Relaxed structures from a DFT study of a 5-layer stack of MoS2 in AbA CaC AbA CaC AbA stacking; sites lettered from the bottom, anions in capitals

They can include metastable forms, forms that only their symmetry keeps from distorting, and reference structures, such as a clean host or a free molecule. Many lattices were held, and may come from another functional.

A free-standing sheet (5 Mo and 10 S atoms), relaxed in r2SCAN+rVV10:
15
Lattice="2.7463 -1.5856 0 2.7463 1.5856 0 0 0 43" pbc="T T F"
S 0 0 7.511
Mo 1.831 0 9.07
S 0 0 10.628
S 3.662 0 13.731
Mo 0 0 15.29
S 3.662 0 16.848
S 0 0 19.942
Mo 1.831 0 21.5
S 0 0 23.058
S 3.662 0 26.152
Mo 0 0 27.71
S 3.662 0 29.269
S 0 0 32.372
Mo 1.831 0 33.93
S 0 0 35.489

A free-standing sheet (5 Mo and 10 S atoms), relaxed in rev-vdW-DF2:
15
Lattice="2.7394 -1.5816 0 2.7394 1.5816 0 0 0 43" pbc="T T F"
S 0 0 7.604
Mo 1.826 0 9.175
S 0 0 10.746
S 3.653 0 13.766
Mo 0 0 15.338
S 3.653 0 16.91
S 0 0 19.928
Mo 1.826 0 21.5
S 0 0 23.072
S 3.653 0 26.09
Mo 0 0 27.662
S 3.653 0 29.234
S 0 0 32.254
Mo 1.826 0 33.825
S 0 0 35.396

A free-standing sheet (5 Mo and 10 S atoms), relaxed in optB86b-vdW:
15
Lattice="2.7376 -1.5805 0 2.7376 1.5805 0 0 0 43" pbc="T T F"
S 0 0 7.571
Mo 1.825 0 9.142
S 0 0 10.714
S 3.65 0 13.749
Mo 0 0 15.322
S 3.65 0 16.894
S 0 0 19.928
Mo 1.825 0 21.5
S 0 0 23.072
S 3.65 0 26.106
Mo 0 0 27.678
S 3.65 0 29.251
S 0 0 32.286
Mo 1.825 0 33.858
S 0 0 35.429

A free-standing sheet (5 Mo and 10 S atoms), relaxed in LDA:
15
Lattice="2.7023 -1.5602 0 2.7023 1.5602 0 0 0 43" pbc="T T F"
S 0 0 7.918
Mo 1.802 0 9.475
S 0 0 11.033
S 3.603 0 13.925
Mo 0 0 15.483
S 3.603 0 17.042
S 0 0 19.942
Mo 1.802 0 21.5
S 0 0 23.058
S 3.603 0 25.958
Mo 0 0 27.517
S 3.603 0 29.075
S 0 0 31.967
Mo 1.802 0 33.525
S 0 0 35.082
